Relaxed point defects in TaCa2Ag3O6 (C2/m)

Each is one defect in a periodic cell, named by the atoms that it adds and removes. Nearby atoms may have rearranged, and its site needn't be the most stable one. Unless it was free, the lattice is the bulk crystal's, which may come from another functional.

One O vacancy (Ag15Ca10O29Ta5, charge +2), loosely relaxed in r2SCAN:
59
Lattice="-7.8146 0 6.2241 0 10.1022 0 -6.7525 5.0511 -6.2527" pbc="T T T"
Ca -6.804 8.422 -6.19
Ca -6.757 11.762 -6.235
O -7.639 6.472 -5.186
O -8.004 10.12 -5.172
O -7.597 13.647 -5.222
Ag -7.66 13.44 -3.2
Ag -4.887 5.024 -3.117
Ag -10.647 5.219 -3.108
Ag -7.834 6.513 -3.127
Ag -4.857 8.584 -3.109
Ag -7.744 10.226 -3.136
Ag -10.607 11.576 -3.094
Ag -4.889 11.641 -3.135
O -7.834 3.381 -1.136
O -2.068 3.623 -1.09
O -4.649 5.06 -1.058
O -2.102 6.532 -1.074
O -10.847 8.58 -1.105
O -1.699 10.043 -1.099
O -7.514 10.228 -1.084
O -4.996 11.584 -1.076
O -10.412 5.154 -1.007
O -7.965 6.502 -1.023
O -5.017 8.645 -1.05
O -10.754 11.545 -1.024
Ta -8.63 4.818 -0.264
Ca -8.708 8.531 -0.285
Ca -2.904 1.682 -0.086
Ca -11.8 6.75 -0.083
Ta -2.928 5.081 -0.022
Ca -5.844 6.754 0.035
Ca -2.945 8.406 0.036
Ta -11.68 10.077 -0.032
Ta -5.808 10.132 0.001
Ta -0.036 10.08 -0.003
Ca -11.676 13.462 -0.019
Ca -5.751 3.343 0.067
Ca -8.764 11.718 0.203
O -9.578 3.719 1.037
O -12.903 5.037 1.037
O -7.186 5.063 1.04
O -6.766 8.658 1.015
O -9.967 9.947 1.049
O -12.484 11.548 1.04
O -3.717 3.56 1.052
O -3.797 6.502 1.092
O -12.513 8.618 1.055
O -4.158 10.126 1.093
O -6.651 11.587 1.104
Ag -6.797 1.562 3.139
Ag -3.923 3.457 3.092
Ag -9.724 3.744 3.095
Ag -6.893 5.039 3.095
Ag -6.838 8.642 3.064
Ag -9.747 9.894 3.089
Ag -9.068 6.978 3.236
O -6.588 5.027 5.136
O -6.961 8.631 5.119
O -7.031 1.481 5.167

One Ag vacancy (Ag14Ca10O30Ta5, charge -1), loosely relaxed in r2SCAN:
59
Lattice="-7.8146 0 6.2241 0 10.1022 0 -6.7525 5.0511 -6.2527" pbc="T T T"
Ta -6.783 5.108 -6.186
Ca -6.756 8.398 -6.197
O -7.601 6.505 -5.205
O -7.979 10.132 -5.185
O -7.593 13.665 -5.187
Ag -4.79 5.009 -3.137
Ag -4.741 8.604 -3.121
Ag -7.744 10.234 -3.137
Ag -10.652 11.657 -3.142
Ag -4.831 11.664 -3.134
Ag -7.741 13.597 -3.136
O -7.891 3.564 -1.084
O -2.057 3.585 -1.058
O -4.591 5.044 -1.087
O -10.433 5.051 -1.099
O -7.889 6.503 -1.064
O -2.084 6.523 -1.083
O -10.818 8.635 -1.097
O -4.969 8.641 -1.077
O -7.511 10.138 -1.087
O -1.697 10.077 -1.077
O -10.8 11.57 -1.084
O -4.963 11.571 -1.075
Ta -8.707 5.103 -0.086
Ca -5.847 6.728 -0.055
Ca -8.73 8.4 -0.072
Ca -2.887 1.676 0.032
Ca -5.824 3.365 -0.02
Ta -2.909 5.052 -0.006
Ca -11.653 6.729 -0.023
Ca -2.909 8.416 0.004
Ta -11.651 10.103 -0.025
Ta -5.826 10.103 -0.017
Ca -8.745 11.807 0.031
Ca -11.65 13.484 -0.023
O -9.602 6.526 1.035
O -12.481 8.635 1.048
O -6.674 8.636 1.037
O -9.963 10.081 1.049
O -12.505 11.57 1.032
O -9.586 3.592 1.056
O -3.762 3.588 1.056
O -12.87 5.046 1.05
O -7.038 5.026 1.054
O -3.774 6.519 1.052
O -4.146 10.095 1.067
O -6.655 11.573 1.06
Ag -6.772 1.535 3.119
Ag -9.735 3.529 3.099
Ag -3.987 3.546 3.1
Ag -6.822 5.002 3.1
Ag -9.767 6.587 3.081
Ag -6.817 8.577 3.106
Ag -9.722 10.054 3.102
Ag -3.952 10.06 3.118
O -6.95 1.475 5.165
O -6.587 5.034 5.155
O -6.963 8.644 5.151
Ca -7.808 6.755 6.172

One Ca vacancy (Ag15Ca9O30Ta5, charge -2), relaxed in r2SCAN:
59
Lattice="-7.8146 0 6.2241 0 10.1022 0 -6.7525 5.0511 -6.2527" pbc="T T T"
O -7.573 13.54 -5.221
O -7.636 6.296 -5.117
O -8.132 10.173 -5.101
Ag -7.75 13.577 -3.173
Ag -4.851 5.049 -3.115
Ag -7.772 6.537 -3.111
Ag -4.751 8.576 -3.094
Ag -7.772 10.135 -3.105
Ag -4.778 11.658 -3.13
O -2.257 3.634 -1.158
O -7.909 3.638 -1.115
O -10.464 5.09 -1.092
O -4.683 5.12 -1.063
O -2.085 6.515 -1.079
O -7.925 6.574 -1.064
O -10.769 8.617 -1.09
O -4.972 8.651 -1.054
O -7.473 10.115 -1.076
O -1.696 10.068 -1.093
O -10.728 11.599 -1.084
O -4.94 11.59 -1.076
Ca -5.819 3.403 -0.055
Ca -11.672 13.448 -0.058
Ca -2.79 1.738 -0.018
Ta -2.906 5.035 -0.003
Ta -8.781 5.084 -0.033
Ca -11.775 6.791 -0.02
Ca -5.852 6.766 0
Ca -2.89 8.4 0.024
Ca -8.743 8.454 0.021
Ta -11.659 10.086 -0.032
Ta -5.783 10.136 -0.002
Ca -8.714 11.817 -0.04
O -9.589 3.6 1.02
O -7.091 5.06 1.039
O -9.627 6.539 1.041
O -3.837 6.549 1.044
O -9.88 10.169 1.026
O -12.479 11.566 1.044
O -6.642 11.625 1.027
O -3.793 3.565 1.055
O -12.868 5.014 1.055
O -12.306 8.686 1.123
O -6.652 8.689 1.081
O -4.102 10.136 1.06
Ag -3.907 0.03 3.11
Ag -6.786 1.486 3.074
Ag -9.816 3.528 3.059
Ag -3.909 3.519 3.109
Ag -6.796 5.092 3.069
Ag -9.776 6.604 3.095
Ag -3.901 6.596 3.106
Ag -6.817 8.524 3.139
Ag -9.717 10.101 3.078
O -6.934 1.248 5.081
O -6.43 5.132 5.062
O -6.988 8.49 5.188
Ca -7.813 6.566 6.223
Ta -7.813 10.065 6.22

One Ta vacancy (Ag15Ca10O30Ta4, charge -5), relaxed in r2SCAN:
59
Lattice="-7.8146 0 6.2241 0 10.1022 0 -6.7525 5.0511 -6.2527" pbc="T T T"
O -8.001 10.096 -5.205
O -7.85 6.972 -4.971
O -7.859 13.206 -4.961
Ag -7.763 10.1 -3.163
Ag -4.685 5.039 -3.053
Ag -4.765 8.543 -3.131
Ag -4.754 11.674 -3.131
Ag -7.845 6.746 -3.038
Ag -7.845 13.442 -3.031
O -2.207 10.1 -1.258
O -2.126 3.604 -1.076
O -10.355 5.052 -1.098
O -2.127 6.494 -1.077
O -10.752 8.638 -1.088
O -5.026 8.604 -1.088
O -7.546 10.1 -1.112
O -10.756 11.563 -1.091
O -5.028 11.597 -1.089
O -7.865 3.595 -1.008
O -4.657 5.049 -1.013
O -7.87 6.501 -1.013
Ta -11.657 10.1 -0.067
Ta -5.818 10.101 -0.07
Ca -2.839 1.641 0.011
Ca -0.002 3.289 0.002
Ca -5.821 3.363 -0.001
Ta -8.751 5.048 0.04
Ta -2.911 5.05 0.036
Ca -11.734 6.69 -0.039
Ca -5.824 6.736 -0.007
Ca -8.745 8.412 -0.027
Ca -2.834 8.458 0.009
Ca -8.748 11.786 -0.028
Ca -11.73 13.507 -0.042
O -6.7 8.646 0.981
O -12.442 8.656 1.046
O -9.912 10.099 0.982
O -12.444 11.545 1.046
O -6.703 11.554 0.978
O -9.542 3.553 1.058
O -3.813 3.587 1.06
O -7.023 5.05 1.082
O -9.541 6.545 1.058
O -3.819 6.511 1.057
O -4.214 10.095 1.067
O -12.363 5.047 1.227
Ag -6.724 1.708 3
Ag -6.723 8.397 3.004
Ag -9.885 10.108 3.022
Ag -3.915 3.438 3.112
Ag -9.818 3.475 3.101
Ag -6.806 5.058 3.133
Ag -9.802 6.607 3.101
Ag -3.903 6.659 3.109
Ag -3.907 10.101 3.111
O -6.711 1.943 4.933
O -6.717 8.173 4.938
O -6.568 5.054 5.176
Ca -7.815 6.81 6.222

One interstitial O atom (Ag15Ca10O31Ta5, charge -2), relaxed in r2SCAN:
61
Lattice="-7.8146 0 6.2241 0 10.1022 0 -6.7525 5.0511 -6.2527" pbc="T T T"
Ca -6.747 11.772 -6.172
O -7.578 6.539 -5.289
O -7.952 10.014 -5.178
O -7.66 13.687 -5.21
O -3.887 6.769 -3.548
Ag -7.654 6.606 -3.235
Ag -4.881 4.817 -3.096
Ag -10.661 5.196 -3.12
Ag -10.677 8.479 -3.1
Ag -5.007 8.629 -3.13
Ag -7.673 10.048 -3.144
Ag -4.842 11.728 -3.149
Ag -7.668 13.62 -3.144
O -7.847 6.511 -1.195
O -7.867 3.563 -1.091
O -2.1 3.57 -1.112
O -10.439 5.157 -1.072
O -10.864 8.588 -1.051
O -1.717 10.078 -1.121
O -7.516 10.161 -1.087
O -10.766 11.584 -1.13
O -4.986 11.575 -1.066
O -4.596 4.969 -0.995
O -2.012 6.479 -0.968
O -4.99 8.672 -1.01
Ca -11.654 13.489 -0.178
Ta -8.727 5.091 -0.069
Ca -5.811 6.729 -0.09
Ca -8.741 8.425 -0.146
Ta -11.677 10.115 -0.056
Ca -2.907 1.668 -0.033
Ca -5.815 3.348 0.035
Ta -2.908 5.033 0.002
Ca -2.925 8.4 -0.042
Ta -5.827 10.106 -0.004
Ca -8.748 11.808 0.014
Ca -11.665 6.744 0.478
O -9.61 3.629 0.99
O -12.972 4.813 1.003
O -7.012 5.054 0.993
O -3.774 6.513 1.047
O -9.349 6.57 1.004
O -6.711 8.619 1.007
O -12.669 8.829 0.96
O -9.969 10.077 1.002
O -12.442 11.645 1.001
O -3.715 3.531 1.109
O -4.14 10.122 1.087
O -6.685 11.566 1.093
Ag -9.829 3.617 3.046
Ag -6.849 5.237 3.035
Ag -6.986 8.448 3.037
Ag -6.727 1.476 3.147
Ag -3.903 6.558 3.085
Ag -9.528 6.716 3.149
Ag -9.769 10.002 3.055
O -6.589 5.156 5.066
O -7.038 8.576 5.087
O -6.877 1.427 5.191
Ca -7.803 3.371 6.046
Ta -7.805 10.07 6.178

One interstitial Ag atom (Ag16Ca10O30Ta5, charge +1), loosely relaxed in r2SCAN:
61
Lattice="-7.8146 0 6.2241 0 10.1022 0 -6.7525 5.0511 -6.2527" pbc="T T T"
O -7.64 6.516 -5.228
O -7.971 10.072 -5.221
O -7.573 13.696 -5.195
Ag -5.726 6.912 -3.847
Ag -8.267 6.588 -3.184
Ag -7.738 10.024 -3.171
Ag -4.856 11.785 -3.152
Ag -4.675 4.576 -3.147
Ag -10.606 8.569 -3.147
Ag -4.467 9.047 -3.104
Ag -7.695 13.644 -3.139
O -7.859 3.611 -1.093
O -2.074 3.583 -1.129
O -10.425 5.036 -1.134
O -4.593 4.962 -1.11
O -7.978 6.547 -1.121
O -2.079 6.524 -1.078
O -10.787 8.656 -1.097
O -4.904 8.695 -1.111
O -7.502 10.073 -1.124
O -1.684 10.079 -1.113
O -10.815 11.569 -1.145
O -5.022 11.611 -1.102
Ca -5.828 6.739 -0.199
Ca -2.933 1.688 -0.085
Ca -11.623 6.736 -0.135
Ta -11.64 10.134 -0.06
Ca -8.727 11.794 -0.113
Ca -11.639 13.464 -0.083
Ta -2.914 5.043 -0.026
Ta -8.739 5.056 -0.027
Ca -8.735 8.424 0.024
Ca -2.917 8.411 0.043
Ta -5.833 10.112 -0.038
Ca -5.831 3.372 0.068
O -9.579 3.564 1.002
O -12.866 5.009 1.028
O -7.052 5.121 1.018
O -9.626 6.504 1.034
O -3.811 6.496 0.997
O -12.491 8.647 1.024
O -6.625 8.601 0.995
O -9.96 10.148 1.025
O -4.145 10.136 1.043
O -6.704 11.547 1.038
O -12.491 11.59 1.022
O -3.719 3.563 1.055
Ag -9.716 3.485 3.049
Ag -3.973 6.575 3.049
Ag -6.834 1.492 3.09
Ag -6.814 5.159 3.068
Ag -9.77 6.573 3.089
Ag -6.773 8.505 3.053
Ag -3.973 10.092 3.086
Ag -9.638 10.17 3.054
O -6.573 5.081 5.121
O -6.98 8.622 5.113
O -6.968 1.453 5.153
Ca -7.826 3.39 6.09
Ta -7.832 10.056 6.148
Ca -7.82 6.725 6.215

One interstitial Ca atom (Ag15Ca11O30Ta5, charge +2), loosely relaxed in r2SCAN:
61
Lattice="-7.8146 0 6.2241 0 10.1022 0 -6.7525 5.0511 -6.2527" pbc="T T T"
Ta -6.761 5.085 -6.214
Ca -6.762 8.421 -6.161
O -8.017 10.16 -5.221
O -7.588 13.688 -5.172
O -7.592 6.51 -5.115
Ag -5.228 8.941 -3.164
Ag -7.854 10.175 -3.158
Ag -5.365 4.355 -3.098
Ag -7.753 6.577 -3.068
Ag -4.792 11.679 -3.11
Ag -7.954 13.533 -3.137
O -2.094 6.527 -1.261
O -4.612 5.089 -1.199
O -7.914 3.596 -1.072
O -2.039 3.578 -1.072
O -10.392 4.954 -1.149
O -5.029 8.641 -1.103
O -10.741 8.719 -1.148
O -7.526 10.104 -1.111
O -1.659 10.131 -1.051
O -10.845 11.557 -1.087
O -4.986 11.602 -1.071
O -7.922 6.518 -1.015
Ca -11.656 6.742 -0.589
Ta -2.923 5.091 -0.118
Ca -2.916 8.433 -0.076
Ca -2.918 1.709 0.027
Ca -5.83 3.391 0.019
Ta -8.761 5.031 0.008
Ca -5.837 6.747 0.017
Ca -8.744 8.421 0.017
Ta -11.621 10.101 -0.006
Ta -5.844 10.122 -0.02
Ca -8.751 11.786 -0.038
Ca -11.655 13.47 0.021
O -3.759 3.642 1
O -3.739 6.54 0.996
O -4.145 10.083 1.027
O -6.695 11.586 1.038
O -9.594 3.578 1.078
O -7.091 5.053 1.117
O -12.795 5.212 1.069
O -9.766 6.492 1.057
O -12.364 8.452 1.08
O -6.678 8.665 1.082
O -9.97 10.105 1.089
O -12.512 11.537 1.067
Ca -11.542 6.607 2.472
Ag -3.841 3.65 3.047
Ag -6.982 1.594 3.065
Ag -9.686 3.476 3.119
Ag -6.682 4.847 3.147
Ag -3.881 6.64 3.081
Ag -8.715 6.671 3.105
Ag -6.742 8.69 3.142
Ag -3.867 9.955 3.054
Ag -9.685 10.16 3.125
O -7.079 1.497 5.122
O -6.574 4.977 5.216
O -6.939 8.674 5.2
Ca -7.819 6.736 6.211

Ag in place of one Ta atom (Ag16Ca10O30Ta4, charge -4), relaxed in r2SCAN:
60
Lattice="-7.8146 0 6.2241 0 10.1022 0 -6.7525 5.0511 -6.2527" pbc="T T T"
O -8.003 10.093 -5.189
O -7.782 6.86 -5.034
O -7.806 13.3 -5.012
Ag -4.689 5.055 -3.071
Ag -7.826 6.725 -3.07
Ag -4.785 8.544 -3.137
Ag -7.762 10.103 -3.148
Ag -10.647 11.711 -3.141
Ag -4.769 11.659 -3.136
Ag -7.844 13.454 -3.054
O -2.1 10.092 -1.222
O -2.111 3.602 -1.072
O -10.36 5.054 -1.098
O -2.112 6.49 -1.071
O -10.752 8.642 -1.091
O -5.021 8.613 -1.09
O -7.543 10.104 -1.1
O -10.759 11.572 -1.09
O -5.015 11.583 -1.093
O -7.873 3.586 -1.023
O -4.64 5.051 -1.027
O -7.875 6.511 -1.033
Ta -11.648 10.104 -0.064
Ta -5.822 10.1 -0.053
Ca -2.867 1.653 0.002
Ca -5.82 3.362 -0.017
Ta -2.915 5.048 0.031
Ta -8.74 5.051 0.022
Ca -11.695 6.713 -0.038
Ca -5.825 6.737 -0.014
Ca -8.736 8.414 -0.02
Ca -2.868 8.438 0.006
Ca -8.742 11.79 -0.014
Ca -11.696 13.498 -0.033
O -6.688 8.64 0.999
O -12.45 8.661 1.039
O -9.922 10.099 0.992
O -12.451 11.549 1.04
O -6.689 11.566 0.991
O -9.548 3.569 1.061
O -3.803 3.579 1.058
O -7.019 5.049 1.068
O -9.542 6.539 1.058
O -3.81 6.509 1.059
O -4.202 10.097 1.066
O -12.467 5.06 1.187
Ag -6.72 1.699 3.022
Ag -6.733 8.42 3.036
Ag -9.875 10.096 3.036
Ag -3.916 3.444 3.109
Ag -9.792 3.494 3.105
Ag -6.8 5.054 3.116
Ag -9.777 6.609 3.105
Ag -3.905 10.1 3.111
O -6.757 1.851 4.98
O -6.779 8.286 5
O -6.56 5.057 5.157
Ca -7.811 3.324 6.223
Ca -7.814 6.774 6.223
Ag -7.814 10.099 6.216

Ca in place of one Ta atom (Ag15Ca11O30Ta4, charge -3), relaxed in r2SCAN:
60
Lattice="-7.8146 0 6.2241 0 10.1022 0 -6.7525 5.0511 -6.2527" pbc="T T T"
O -8.018 10.1 -5.175
O -7.754 6.793 -5.101
O -7.752 13.405 -5.1
Ag -4.719 5.046 -3.113
Ag -7.808 6.685 -3.115
Ag -4.818 8.557 -3.135
Ag -7.769 10.101 -3.133
Ag -10.653 11.669 -3.143
Ag -4.811 11.651 -3.136
Ag -7.807 13.515 -3.113
O -2.001 10.104 -1.155
O -7.879 3.581 -1.062
O -2.105 3.607 -1.073
O -10.369 5.052 -1.102
O -4.632 5.052 -1.059
O -7.882 6.517 -1.064
O -2.107 6.495 -1.076
O -10.749 8.638 -1.087
O -5.027 8.626 -1.088
O -7.544 10.103 -1.084
O -10.753 11.561 -1.09
O -5.03 11.577 -1.089
Ca -2.909 1.678 -0.003
Ca -5.828 3.365 -0.028
Ta -8.731 5.049 -0.008
Ta -2.925 5.051 0.015
Ca -11.658 6.725 -0.028
Ca -5.831 6.737 -0.03
Ca -14.564 8.41 -0.028
Ca -8.731 8.414 -0.003
Ca -2.904 8.426 -0.005
Ta -11.639 10.1 -0.048
Ta -5.833 10.102 -0.024
Ca -8.734 11.786 -0.005
Ca -11.654 13.474 -0.028
O -6.681 8.633 1.031
O -12.455 8.656 1.044
O -9.931 10.099 1.026
O -12.458 11.544 1.042
O -6.684 11.571 1.029
O -9.532 3.574 1.057
O -3.81 3.59 1.059
O -12.561 5.048 1.122
O -7.018 5.049 1.051
O -9.535 6.525 1.056
O -3.813 6.513 1.055
O -4.194 10.098 1.07
Ag -6.755 1.636 3.08
Ag -9.752 3.5 3.104
Ag -3.911 3.485 3.112
Ag -6.792 5.051 3.1
Ag -9.745 6.593 3.103
Ag -6.754 8.464 3.082
Ag -9.843 10.105 3.08
Ag -3.905 10.1 3.11
O -6.811 1.747 5.066
O -6.545 5.051 5.142
O -6.808 8.358 5.068
Ca -7.812 -0.001 6.221
Ca -7.812 6.741 6.219

Ta in place of one Ag atom (Ag14Ca10O30Ta6, charge +4), loosely relaxed in r2SCAN:
60
Lattice="-7.8146 0 6.2241 0 10.1022 0 -6.7525 5.0511 -6.2527" pbc="T T T"
Ca -6.675 8.353 -6.017
O -7.711 6.411 -5.254
O -7.616 13.666 -5.241
O -7.242 9.298 -3.966
Ag -4.944 5.255 -3.311
Ag -4.18 8.469 -3.253
Ag -8.079 6.307 -3.235
Ag -7.811 13.626 -3.192
Ag -4.833 11.563 -3.149
Ag -10.631 14.977 -3.122
Ta -6.899 8.787 -2.249
O -7.693 7.281 -1.376
O -5.18 8.697 -1.3
O -4.794 5.196 -1.245
O -10.672 8.745 -1.183
O -1.746 10.113 -1.169
O -10.929 11.65 -1.187
O -7.979 3.713 -1.13
O -10.38 4.979 -1.083
O -7.543 10.114 -1.117
O -5.063 11.549 -1.08
O -2.059 6.518 -1.047
O -1.949 3.741 -0.898
Ta -3.202 5.106 -0.272
Ca -11.652 6.758 -0.34
Ca -8.853 11.802 -0.271
Ca -5.931 3.441 -0.159
Ca -2.897 1.76 -0.098
Ca -2.884 8.455 -0.054
Ta -11.681 10.125 -0.132
Ca -11.767 13.444 0.03
Ta -8.903 4.864 0.187
Ca -5.893 6.801 0.2
Ta -5.803 10.324 0.234
Ca -8.886 8.492 0.319
O -3.864 3.708 0.923
O -12.896 5.151 0.897
O -12.284 8.558 0.925
O -7.117 5.092 1
O -9.631 6.481 1.004
O -3.722 6.521 0.985
O -6.663 8.752 1.047
O -10 10.299 1.005
O -12.553 11.514 1.024
O -6.778 11.726 1.024
O -9.641 3.447 1.141
O -4.114 10.142 1.066
Ag -3.907 3.643 3.005
Ag -3.974 6.654 3.032
Ag -9.749 10.3 3.035
Ag -7.022 1.702 3.085
Ag -6.872 4.999 3.101
Ag -9.707 6.506 3.096
Ag -6.774 8.64 3.113
Ag -9.57 3.475 3.255
O -7.075 1.519 5.107
O -7.011 8.59 5.133
O -6.66 4.984 5.17
Ta -7.858 10.104 6.133
Ca -7.804 6.739 6.193

Ta in place of one Ca atom (Ag15Ca9O30Ta6, charge +3), loosely relaxed in r2SCAN:
60
Lattice="-7.8146 0 6.2241 0 10.1022 0 -6.7525 5.0511 -6.2527" pbc="T T T"
O -7.471 6.864 -5.23
O -7.741 9.861 -5.248
O -7.596 13.826 -5.185
Ag -4.797 5.153 -3.166
Ag -7.674 6.733 -3.126
Ag -4.988 8.494 -3.136
Ag -7.675 9.97 -3.142
Ag -4.884 11.568 -3.138
Ag -7.762 13.722 -3.125
O -7.895 3.56 -1.083
O -10.432 5.037 -1.093
O -4.468 4.996 -1.125
O -7.874 6.5 -1.081
O -1.993 6.481 -1.054
O -4.979 8.602 -1.075
O -10.884 8.654 -1.08
O -7.53 10.083 -1.088
O -1.659 10.21 -1.052
O -10.963 11.53 -1.104
O -4.971 11.552 -1.079
O -1.73 3.524 -1.018
Ca -11.62 6.733 -0.062
Ca -2.914 8.444 -0.074
Ca -8.753 11.772 -0.064
Ca -2.949 1.679 0.024
Ca -5.829 3.341 -0.025
Ta -8.733 5.037 -0.025
Ta -2.911 5.061 -0.026
Ca -5.817 6.719 0.016
Ca -8.735 8.392 -0.014
Ta -11.655 10.112 -0.012
Ta -5.833 10.087 -0.015
Ca -11.651 13.496 0.034
O -9.585 3.551 1.034
O -3.679 3.602 1.04
O -7.036 5.028 1.047
O -12.906 5.155 1.012
O -9.596 6.501 1.04
O -12.832 8.577 0.979
O -6.668 8.609 1.043
O -12.575 11.533 1.014
O -6.698 11.549 1.037
O -3.61 6.478 1.062
O -10.098 10.042 1.085
O -4.135 10.081 1.054
Ag -6.891 1.682 3.083
Ag -9.587 3.438 3.095
Ag -3.905 3.488 3.106
Ag -6.885 4.92 3.1
Ag -9.672 6.519 3.098
Ag -3.913 6.551 3.105
Ag -6.812 8.668 3.084
Ag -3.907 10.088 3.107
Ag -9.761 10.202 3.125
O -6.968 8.779 5.145
O -7.096 1.812 5.187
O -6.825 4.813 5.205
Ta -7.815 0.02 6.221
Ta -7.812 3.383 6.217
Ca -7.814 6.789 6.215
